Relaxed structures: In0.125Ga0.875As/In0.0625Al0.25Ga0.6875P on GaAs(001)

Each layer is strained to the substrate's lattice, and an alloy is one quasirandom cell.

Bulk In0.0625Al0.25Ga0.6875P, strained in its (001) plane (4 Al, 11 Ga, 1 In and 16 P atoms), relaxed in r2SCAN+rVV10:
32
Lattice="7.9917 0 0 0 7.9917 0 0 0 10.6014" pbc="T T T"
Al 7.989 -0.001 0.668
Ga 3.998 3.995 0.658
Ga 7.99 3.996 0.662
In 3.997 7.989 0.662
P 1.999 3.996 1.987
P 5.994 3.995 1.988
P 1.903 0 2.067
P 6.087 0 2.068
Ga 1.983 2.016 3.337
Ga 6.008 2.016 3.337
Ga 1.983 5.975 3.338
Ga 6.009 5.975 3.338
P 3.997 1.999 4.641
P 3.996 5.993 4.642
P 7.991 2.011 4.665
P 0 5.98 4.667
Al 0.001 0.002 5.97
Al 3.995 0.002 5.965
Ga 0 3.994 5.961
Ga 3.996 3.994 5.957
P 1.999 0.002 7.288
P 5.993 0.001 7.284
P 1.986 3.997 7.264
P 6.006 3.996 7.26
Ga 1.984 2.02 8.589
Ga 6.008 2.018 8.589
Al 1.983 5.977 8.59
Ga 6.008 5.975 8.589
P 0 2 9.94
P 3.997 2.092 9.86
P 3.996 5.896 9.855
P 7.991 5.992 9.938

A superlattice of the two layers (5 Al, 24 As, 37 Ga, 6 In and 24 P atoms), relaxed in r2SCAN:
96
Lattice="7.9917 0 0 0 7.9917 0 0 0 33.1707" pbc="T T T"
Ga 3.974 4.015 0.723
In 0.025 7.979 0.716
Ga 3.97 7.974 0.709
Ga 0.022 4.017 0.75
As 5.988 4.089 2.1
As 2.005 3.999 2.197
As 5.897 7.897 2.165
As 2.091 0.004 2.264
Ga 2.019 2.015 3.646
In 5.98 2.014 3.629
Ga 2.014 5.982 3.641
Ga 5.974 5.978 3.63
As 7.988 5.994 5.046
As 0.089 1.998 5.127
As 3.997 5.98 5.072
As 3.911 2.005 5.154
Ga 0.014 4.012 6.503
Ga 3.983 4.01 6.505
Ga 0.013 7.976 6.502
Ga 3.982 7.973 6.505
As 2.012 4.009 7.915
As 5.98 3.996 7.895
As 2 7.978 7.929
As 5.991 7.991 7.909
Ga 2.016 2.007 9.321
Ga 5.973 2.007 9.321
Ga 2.014 5.985 9.321
Ga 5.97 5.984 9.319
As 0 2.071 10.685
As 0.007 5.921 10.665
As 3.994 1.989 10.782
As 3.979 5.998 10.762
Ga 0.018 4.009 12.139
Ga 3.98 4.006 12.185
In 0.021 7.979 12.211
Ga 3.976 7.975 12.211
As 6.018 4.076 13.527
As 1.975 3.994 13.611
As 5.9 7.895 13.675
As 2.09 0.004 13.76
Ga 1.996 2.046 15.107
In 6.009 2.038 15.107
Ga 1.995 5.947 15.095
Ga 5.999 5.937 15.091
As 3.998 5.865 16.479
As 0.002 5.988 16.537
As 0.099 1.995 16.636
As 3.906 2.118 16.576
Ga 0.019 4.014 18.007
Ga 3.98 4.017 18.048
Al 0.021 7.967 18.01
In 3.982 7.963 17.987
P 6.004 4.001 19.326
P 1.99 4.021 19.364
P 1.909 7.97 19.422
P 6.087 7.987 19.384
Ga 1.983 2.013 20.673
Ga 6.013 2.011 20.664
Ga 1.982 5.982 20.715
Ga 6.013 5.98 20.675
P 4.001 1.998 21.969
P 7.99 2.009 21.996
P 4.006 5.995 21.987
P 7.984 5.985 22.016
Al 3.999 0.006 23.297
Al 7.989 0.006 23.302
Ga 3.999 3.992 23.287
Ga 7.989 3.992 23.293
P 1.997 0.003 24.607
P 5.995 0.004 24.607
P 1.986 3.996 24.591
P 6.007 3.995 24.592
Ga 1.981 2.015 25.908
Ga 6.01 2.014 25.908
Al 1.98 5.982 25.908
Ga 6.01 5.981 25.908
P 3.997 2.08 27.165
P 3.996 5.911 27.163
P 7.988 1.996 27.257
P 7.99 5.999 27.259
Ga 4 3.994 28.531
In 4 0.002 28.592
Al 7.985 0.004 28.596
Ga 7.987 3.994 28.569
P 2.018 3.99 29.854
P 5.972 3.994 29.873
P 1.9 0.009 29.989
P 6.089 0.006 30.009
Ga 1.996 2.043 31.238
Ga 1.996 5.953 31.203
Ga 5.993 5.953 31.24
Ga 5.992 2.043 31.253
P 0.004 2.119 32.534
P 0.02 5.877 32.496
P 3.97 5.986 32.541
P 3.988 2.007 32.579
